Relaxed surfaces of Nb2O5 (Pmmn)

Miller indices refer to the conventional cell with roughly a = 12.8 Å, b = 3.8 Å, c = 4.0 Å. A slab's termination, or an adsorbate's site, needn't be the most stable one. Unless it was free, the lattice is the bulk crystal's, which may come from another functional.

A (211) slab (20 Nb and 50 O atoms), relaxed in r2SCAN:
70
Lattice="5.5158 0 0 -0.2176 14.0472 0 0 0 30.311" pbc="T T F"
O 2.277 13.882 7.331
Nb 2.154 0.229 8.95
O 0.648 4.534 9.096
O 2.071 2.12 9.156
O 3.355 5.113 9.153
O 0.334 13.409 9.568
Nb 1.973 3.869 9.933
O 3.192 13.419 10.077
O 4.69 10.968 10.44
Nb 3.718 6.378 10.469
O 3.436 8.291 10.512
Nb 4.768 12.865 10.988
O 3.67 3.018 11.309
O 2.313 5.605 11.415
O 5.184 6.031 11.383
O 0.901 3.447 11.682
Nb 3.811 9.818 11.661
O 4.987 0.592 11.927
O 0.721 12.329 12.3
Nb 4.879 2.394 12.44
O 3.481 11.85 12.389
O 5.043 9.224 12.752
O 2.181 9.732 12.834
Nb 1.021 5.196 12.907
O 0.865 6.996 13.547
O 4.983 4.326 13.629
Nb 1.974 11.872 13.563
O 0.905 1.859 13.956
O 2.275 4.693 14.046
O 3.682 2.265 14.09
Nb 1.157 8.719 14.218
O 2.077 13.534 14.417
O 0.775 10.774 14.738
Nb 2.228 1.325 15.005
O 3.445 11.126 15.002
Nb 3.94 4.072 15.306
O 2.506 8.319 15.309
O 5.176 8.671 15.573
O 3.874 5.911 15.894
Nb 4.794 10.726 16.093
O 2.486 3.132 16.22
O 3.894 0.704 16.265
O 5.264 3.538 16.355
O 1.186 1.071 16.682
Nb 3.977 7.572 16.748
O 5.086 12.448 16.764
Nb 5.147 0.202 17.404
O 3.77 9.712 17.477
O 0.908 10.22 17.559
Nb 1.29 3.004 17.871
O 2.47 7.594 17.922
O 5.23 7.115 18.011
O 1.181 4.805 18.384
O 5.268 1.95 18.629
Nb 2.14 9.626 18.65
O 0.767 13.414 18.928
O 3.638 13.839 18.896
O 2.498 2.379 19.002
Nb 1.183 6.579 19.323
O 2.515 11.153 19.799
Nb 2.233 13.067 19.842
O 1.261 8.477 19.871
O 2.759 6.026 20.234
Nb 4.195 1.529 20.378
O 0.101 6.035 20.743
O 2.813 0.284 21.158
O 0.004 0.863 21.215
O 4.098 3.277 21.155
Nb 4.015 5.168 21.361
O 3.674 5.563 22.979

A (001) slab (12 Nb and 30 O atoms), relaxed in r2SCAN:
42
Lattice="3.8226 0 0 0 12.9208 0 0 0 26.8339" pbc="T T F"
O 0.956 7.642 7.227
O 0.956 11.739 7.227
Nb 0.956 7.775 8.914
Nb 0.956 11.606 8.914
O 0.956 9.691 9.168
O 0.956 1.001 9.313
O 2.867 3.23 9.27
O 0.956 5.459 9.313
O 2.867 7.15 9.261
O 2.867 12.231 9.261
Nb 2.867 1.359 9.764
Nb 2.867 5.101 9.764
O 0.956 7.665 11.282
O 0.956 11.717 11.282
O 2.867 1.414 11.502
O 2.867 5.047 11.502
Nb 0.956 7.786 13.024
Nb 0.956 11.595 13.024
O 0.956 9.691 13.204
O 2.867 7.299 13.354
O 2.867 12.082 13.354
O 0.956 0.839 13.479
O 0.956 5.621 13.479
O 2.867 3.23 13.63
Nb 2.867 1.326 13.809
Nb 2.867 5.134 13.809
O 0.956 7.874 15.332
O 0.956 11.507 15.332
O 2.867 1.204 15.552
O 2.867 5.256 15.552
Nb 0.956 7.82 17.07
Nb 0.956 11.561 17.07
O 2.867 7.461 17.521
O 2.867 11.92 17.521
O 0.956 0.689 17.572
O 0.956 5.771 17.572
O 0.956 9.691 17.563
O 2.867 3.23 17.666
Nb 2.867 1.315 17.92
Nb 2.867 5.146 17.92
O 2.867 1.182 19.607
O 2.867 5.279 19.607

A (100) slab (4 Nb and 10 O atoms), relaxed in r2SCAN:
14
Lattice="3.8226 0 0 0 3.9765 0 0 0 26.0143" pbc="T T F"
O 0.956 3.865 7.495
O 2.867 1.889 7.58
Nb 2.867 0.111 7.896
O 2.867 0.042 9.78
Nb 2.867 0.276 11.668
O 2.867 2.05 11.695
O 0.956 0.025 12.172
O 2.867 3.952 13.842
O 0.956 1.926 14.32
Nb 0.956 3.701 14.346
O 0.956 3.934 16.234
Nb 0.956 3.866 18.118
O 0.956 2.087 18.435
O 2.867 0.112 18.519

A (110) slab (12 Nb and 30 O atoms), relaxed in r2SCAN:
42
Lattice="3.9765 0 0 0 13.4744 0 0 0 24.4222" pbc="T T F"
O 3.949 4.772 7.438
O 0.027 11.509 7.438
O 2.016 6.718 7.713
O 1.96 13.456 7.713
Nb 0.251 6.585 8.101
Nb 3.726 13.322 8.101
O 3.968 1.802 8.348
O 0.009 8.539 8.348
Nb 3.777 3.574 8.917
Nb 0.199 10.311 8.917
O 1.98 3.663 9.078
O 1.996 10.4 9.078
O 0.113 5.869 9.789
O 3.864 12.607 9.789
O 3.964 3.556 10.997
O 0.013 10.294 10.997
O 2.08 5.533 11.752
Nb 0.308 5.551 11.804
O 1.896 12.27 11.752
Nb 3.669 12.288 11.804
O 3.9 0.658 12.211
O 0.076 7.395 12.211
Nb 3.669 2.501 12.618
Nb 0.308 9.239 12.618
O 1.896 2.519 12.671
O 2.08 9.257 12.671
O 0.013 4.496 13.425
O 3.964 11.233 13.425
O 3.864 2.183 14.633
O 0.113 8.92 14.633
O 1.996 4.389 15.345
O 1.98 11.127 15.345
Nb 0.199 4.478 15.505
Nb 3.777 11.216 15.505
O 0.009 6.25 16.074
O 3.968 12.987 16.074
Nb 3.726 1.468 16.321
Nb 0.251 8.205 16.321
O 1.96 1.334 16.709
O 2.016 8.071 16.709
O 0.027 3.281 16.984
O 3.949 10.018 16.984

A (011) slab (16 Nb and 40 O atoms), relaxed in r2SCAN:
56
Lattice="5.5158 0 0 0 12.9208 0 0 0 27.2672" pbc="T T F"
O 2.533 1.407 7.263
O 2.533 5.053 7.263
Nb 2.197 1.413 8.925
Nb 2.197 5.047 8.925
O 2.252 7.179 9.091
O 2.252 12.202 9.091
O 1.542 3.23 9.2
O 0.778 9.691 10.005
O 3.732 1.595 10.072
O 3.732 4.866 10.072
O 0.666 0.694 10.181
O 0.666 5.766 10.181
Nb 1.187 7.84 10.417
Nb 1.187 11.541 10.417
Nb 4.942 1.366 11.475
Nb 4.942 5.095 11.475
O 4.995 7.392 11.538
O 4.995 11.989 11.538
O 5.098 3.23 11.779
O 2.299 7.958 11.801
O 2.299 11.424 11.801
O 3.658 0.796 12.836
O 3.658 5.665 12.836
O 0.914 1.17 12.889
O 0.914 5.291 12.889
Nb 3.965 7.799 13.105
Nb 3.965 11.582 13.105
O 3.899 9.691 13.157
O 2.27 3.23 14.11
Nb 2.204 1.339 14.162
Nb 2.204 5.122 14.162
O 2.51 7.256 14.431
O 5.255 7.63 14.378
O 5.255 11.751 14.378
O 2.51 12.125 14.431
O 3.87 1.497 15.466
O 3.87 4.963 15.466
O 1.071 9.691 15.488
O 1.173 0.931 15.729
O 1.173 5.529 15.729
Nb 1.227 7.826 15.792
Nb 1.227 11.555 15.792
Nb 4.982 1.38 16.85
Nb 4.982 5.081 16.85
O 5.502 7.155 17.087
O 5.502 12.226 17.087
O 2.437 8.055 17.195
O 2.437 11.326 17.195
O 5.39 3.23 17.262
O 4.627 9.691 18.067
O 3.916 0.719 18.176
O 3.916 5.742 18.176
Nb 3.971 7.874 18.342
Nb 3.971 11.507 18.342
O 3.636 7.868 20.004
O 3.636 11.513 20.004

A (131) slab (36 Nb and 90 O atoms), relaxed in r2SCAN with the first 44 atoms held:
126
Lattice="12.5269 0 0 -3.7868 12.9776 0 0 0 25.3308" pbc="T T F"
O 3.875 5.673 10.692
O 8.364 8.326 11.014
O 10.176 1.379 11.084
O 3.875 1.841 11.052
O 2.063 7.867 11.069
Nb 6.673 12.175 11.197
Nb 1.779 5.702 11.364
O 6.461 10.299 11.441
O 1.992 3.813 11.473
Nb 6.673 8.411 11.551
Nb 1.779 1.937 11.718
O 6.389 6.246 11.845
O -1.723 12.733 11.831
O 0.089 5.786 11.9
O 4.577 12.272 11.862
O 4.577 8.439 12.222
O 6.389 1.493 12.292
O 0.089 1.954 12.26
O -1.723 7.98 12.277
Nb 2.886 12.288 12.405
Nb 10.519 5.815 12.572
O 2.674 10.412 12.65
O 10.732 3.927 12.681
Nb 2.886 8.524 12.759
Nb 10.519 2.051 12.926
O 7.017 12.847 13.039
O 8.829 5.9 13.108
O 2.602 6.359 13.053
O 0.79 12.385 13.071
O 0.79 8.553 13.43
O 2.602 1.606 13.5
O 8.829 2.067 13.468
O 7.017 8.094 13.486
Nb -0.9 12.402 13.613
Nb 6.733 5.929 13.78
O 6.945 4.04 13.889
O -1.113 10.526 13.858
Nb -0.9 8.637 13.967
Nb 6.733 2.164 14.134
O 3.23 12.96 14.247
O 5.042 6.013 14.317
O -1.184 6.472 14.261
O -2.996 12.499 14.279
O 9.53 8.666 14.639
O 1.191 1.657 6.619
O 0.906 5.363 6.633
O 5.348 8.399 6.631
O 5.32 11.896 6.622
O 2.569 11.824 7.69
O 10.749 5.343 7.797
O 10.944 1.561 7.969
Nb 0.392 1.501 8.1
Nb 0.138 5.142 8.128
O 2.63 8.161 8.076
Nb 4.645 8.175 8.148
Nb 4.55 11.862 8.123
O 4.857 6.191 8.31
O -3.236 12.476 8.375
O 8.007 1.015 8.669
O 0.363 3.381 8.7
O 5.138 1.127 8.778
O 9.463 7.558 8.796
O 4.615 10.079 8.763
Nb 1.29 12.207 8.95
Nb 9.292 5.548 9.025
O 7.504 5.56 8.969
O -0.581 12.018 8.96
Nb 9.591 1.728 9.223
O 9.369 3.567 9.431
O -0.514 8.108 9.398
Nb 1.359 8.42 9.398
O 6.04 12.459 9.422
O 1.255 6.098 9.463
O 1.381 10.226 9.609
O 1.495 1.242 9.866
O 5.839 7.809 9.88
Nb -2.29 12.12 9.905
Nb 5.516 5.695 9.977
O 5.866 3.713 10.201
O -2.244 10.177 10.184
Nb -2.27 8.316 10.27
Nb 5.518 1.915 10.494
O 2.127 12.636 10.624
O 10.17 6.054 10.661
O 8.437 12.128 10.813
O 4.969 2.212 14.518
O 11.279 1.703 14.707
O 3.236 8.285 14.67
Nb 7.888 12.424 14.837
O 3.123 4.162 15.147
Nb 3.149 6.023 15.06
O 7.539 10.626 15.129
Nb 3.169 2.219 15.426
Nb 7.89 8.644 15.354
O 3.17 0.119 15.464
O 7.567 6.53 15.451
O -0.502 4.114 15.721
O 7.366 1.88 15.909
Nb -0.48 5.919 15.933
O 1.393 6.231 15.933
O -0.376 8.241 15.868
O 4.037 10.772 15.9
Nb 3.815 12.611 16.108
Nb 4.114 8.791 16.306
Nb -0.411 2.132 16.381
O 1.46 2.321 16.371
O 5.901 8.779 16.362
O 3.943 6.781 16.535
O 12.055 0.234 16.553
O 8.791 4.26 16.567
O 0.516 10.958 16.631
O 9.185 0.346 16.662
O 4.115 1.863 16.956
O 8.549 8.149 17.021
Nb 8.856 2.477 17.208
Nb 8.761 6.164 17.182
Nb 0.741 9.197 17.203
Nb 0.487 12.838 17.231
O -1.751 6.179 17.254
O 2.461 12.778 17.362
O 2.657 8.996 17.534
O 10.837 2.515 17.64
O 8.085 2.443 18.708
O 8.058 5.94 18.7
O -0.027 8.976 18.698
O -0.312 12.682 18.711

A (231) slab (36 Nb and 90 O atoms), relaxed in r2SCAN with the first 50 atoms held:
126
Lattice="12.5269 0 0 4.9533 13.1467 0 0 0 26.8572" pbc="T T F"
O 1.992 4.354 11.357
O 6.389 6.81 11.504
Nb 15.413 12.878 11.506
O 12.615 6.358 11.601
O 4.577 9.029 11.678
Nb 1.779 2.508 11.773
O 10.804 8.577 11.775
O 15.201 11.033 11.922
O 2.063 0.346 12.087
Nb 15.413 9.163 12.204
O 13.317 13.036 12.16
O 12.615 2.575 12.312
Nb 10.519 6.448 12.268
O 6.389 2.118 12.386
O 10.732 4.578 12.55
O 15.129 7.034 12.697
Nb 11.626 13.102 12.699
O 8.829 6.582 12.794
O 13.317 9.253 12.871
Nb 10.519 2.732 12.966
O 7.017 8.801 12.968
O 11.414 11.257 13.115
O 10.804 0.57 13.279
O 4.577 0.113 13.353
Nb 11.626 9.387 13.397
O 8.829 2.799 13.504
Nb 6.733 6.672 13.46
O 2.602 2.342 13.578
O 6.945 4.802 13.742
Nb 2.886 0.18 13.892
O 11.342 7.258 13.889
O 5.042 6.806 13.986
O 9.53 9.477 14.063
Nb 6.733 2.956 14.158
O 15.757 9.025 14.16
O 7.627 11.481 14.307
O 0.79 0.337 14.545
O 7.017 0.794 14.472
Nb 7.84 9.611 14.59
O 5.042 3.023 14.697
Nb 2.946 6.896 14.653
O 11.342 2.566 14.771
O 3.158 5.026 14.935
Nb 11.626 0.404 15.084
O 7.556 7.482 15.082
O 13.782 7.03 15.179
O 5.744 9.701 15.256
Nb 2.946 3.18 15.351
O 11.97 9.249 15.353
O 16.367 11.705 15.5
O 14.041 11.643 6.778
O 14.143 8.642 7.345
O 9.627 6.328 7.465
O 8.66 1.049 7.89
O 11.32 12.295 8.056
Nb 13.331 12.156 8.221
O 7.151 5.762 8.79
O 11.399 8.548 8.804
O 9.617 3.747 8.911
Nb 9.054 5.599 8.885
Nb 13.416 8.587 8.869
O 5.084 1.49 8.953
O 13.645 6.61 9.203
O 8.041 12.6 9.248
Nb 9.994 12.776 9.249
O 13.368 10.547 9.257
Nb 9.122 1.967 9.406
O 5.733 8.156 9.485
O 14.551 13.03 9.8
O 3.792 6.145 9.937
Nb 5.576 6.213 9.89
O 1.391 1.562 10.034
Nb 10.103 8.994 10.049
O 10.059 10.797 9.99
O 7.515 2.219 10.079
O 8.248 8.664 10.153
O 9.984 6.546 10.33
Nb 6.515 12.887 10.388
O 5.645 4.268 10.452
Nb 5.488 2.455 10.626
O 14.587 8.411 10.61
O 17.116 12.729 10.707
O 6.542 10.858 10.758
O 5.8 0.063 10.919
Nb 14.268 6.263 10.92
Nb 6.489 9.025 10.958
O 10.213 1.875 11.196
O 3.81 2.263 11.233
O 9.596 0.649 15.624
O 3.192 1.037 15.661
O 7.605 2.848 15.938
Nb 11.87 7.033 15.899
Nb 4.091 9.796 15.937
O 11.817 5.201 16.099
Nb 7.918 0.457 16.231
O 13.77 3.329 16.15
O 3.772 7.648 16.247
O 12.714 11.791 16.405
Nb 11.844 3.171 16.47
O 8.375 9.512 16.527
O 10.111 7.395 16.704
O 5.891 0.692 16.778
O 12.015 1.35 16.823
Nb 8.256 7.065 16.808
O 8.3 5.262 16.868
O 14.567 9.914 16.92
Nb 12.783 9.846 16.967
O 3.808 3.029 17.057
O 12.626 7.902 17.372
Nb 4.283 0.945 17.452
Nb 8.366 3.282 17.608
O 10.319 3.459 17.609
O 4.991 5.512 17.601
O 4.714 9.449 17.654
O 8.322 1.422 17.904
O 8.742 12.312 17.946
Nb 4.943 7.472 17.988
Nb 9.305 10.46 17.973
O 6.96 7.51 18.053
O 11.208 10.297 18.067
Nb 5.028 3.902 18.637
O 7.039 3.764 18.802
O 4.746 1.863 18.968
O 8.732 9.731 19.393
O 4.216 7.417 19.513
O 4.318 4.415 20.079

A (031) slab (36 Nb and 90 O atoms), relaxed in r2SCAN with the first 56 atoms held:
126
Lattice="12.5269 0 0 0 12.9208 0 0 0 25.2618" pbc="T T F"
O 5.778 3.23 10.523
O 5.85 7.304 10.5
O 12.151 7.766 10.488
O 12.151 11.615 10.488
O 5.85 12.078 10.5
Nb 5.566 1.34 10.591
Nb 5.566 5.121 10.591
Nb 10.46 7.8 11.03
Nb 10.46 11.581 11.03
O 10.176 0.843 11.121
O 3.875 1.306 11.133
O 3.875 5.155 11.133
O 10.176 5.617 11.121
O 10.248 9.691 11.098
O 1.992 3.23 11.737
O 2.063 7.304 11.714
O 8.364 7.766 11.702
O 8.364 11.615 11.702
O 2.063 12.078 11.714
Nb 1.779 1.34 11.805
Nb 1.779 5.121 11.805
Nb 6.673 7.8 12.244
Nb 6.673 11.581 12.244
O 6.389 0.843 12.335
O 0.089 1.306 12.347
O 0.089 5.155 12.347
O 6.389 5.617 12.335
O 6.461 9.691 12.312
O 10.804 7.304 12.927
O 4.577 7.766 12.915
O 4.577 11.615 12.915
O 10.804 12.078 12.927
Nb 10.519 1.34 13.018
O 10.732 3.23 12.95
Nb 10.519 5.121 13.018
O 2.602 0.843 13.548
O 2.602 5.617 13.548
Nb 2.886 7.8 13.457
O 2.674 9.691 13.525
Nb 2.886 11.581 13.457
O 8.829 1.306 13.56
O 8.829 5.155 13.56
O 7.017 7.304 14.141
O 0.79 7.766 14.129
O 0.79 11.615 14.129
O 7.017 12.078 14.141
Nb 6.733 1.34 14.232
O 6.945 3.23 14.164
Nb 6.733 5.121 14.232
Nb 11.626 7.8 14.67
O 11.414 9.691 14.738
Nb 11.626 11.581 14.67
O 11.342 0.843 14.762
O 5.042 1.306 14.773
O 5.042 5.155 14.773
O 11.342 5.617 14.762
O 9.146 7.577 6.353
O 9.146 11.804 6.353
O 1.401 1.622 6.798
O 1.401 4.838 6.798
O 6.421 7.819 7.466
O 6.421 11.562 7.466
Nb 8.369 7.798 7.832
Nb 8.369 11.583 7.832
O 11.03 1.329 8.081
O 11.03 5.132 8.081
Nb 0.526 1.403 8.226
Nb 0.526 5.057 8.226
O 0.626 7.162 8.22
O 8.484 9.691 8.225
O 0.626 12.219 8.22
O 8.1 0.756 8.508
O 8.1 5.704 8.508
O 5.246 0.719 8.843
O 5.246 5.741 8.843
O 3.244 7.75 8.762
Nb 5.112 7.761 8.791
O 3.244 11.632 8.762
Nb 5.112 11.621 8.791
O 0.414 3.23 8.888
O 5.239 9.691 9.174
Nb 9.641 1.341 9.257
Nb 9.641 5.119 9.257
O 9.752 7.345 9.295
O 9.752 12.037 9.295
O 9.361 3.23 9.591
Nb 1.517 7.759 9.681
Nb 1.517 11.622 9.681
O 1.495 9.691 9.774
O 1.536 0.854 9.901
O 1.536 5.606 9.901
O 3.13 7.314 15.361
O 3.13 12.067 15.361
O 3.171 3.23 15.488
Nb 3.148 1.299 15.581
Nb 3.148 5.161 15.581
O 7.832 9.691 15.67
O 7.441 0.884 15.967
O 7.441 5.576 15.967
Nb 7.551 7.802 16.005
Nb 7.551 11.58 16.005
O 11.953 3.23 16.088
O 11.946 7.18 16.419
O 4.252 9.691 16.374
O 11.946 12.201 16.419
O 1.422 1.289 16.5
Nb 12.081 1.3 16.47
O 1.422 5.171 16.5
Nb 12.081 5.16 16.47
O 9.093 7.217 16.753
O 9.093 12.165 16.753
O 4.04 0.702 17.042
O 8.709 3.23 17.037
O 4.04 5.759 17.042
Nb 4.14 7.863 17.036
Nb 4.14 11.518 17.036
O 6.163 7.789 17.181
O 6.163 11.592 17.181
Nb 8.824 1.337 17.429
Nb 8.824 5.123 17.429
O 10.772 1.359 17.795
O 10.772 5.101 17.795
O 3.264 8.082 18.464
O 3.264 11.299 18.464
O 8.046 1.116 18.909
O 8.046 5.344 18.909
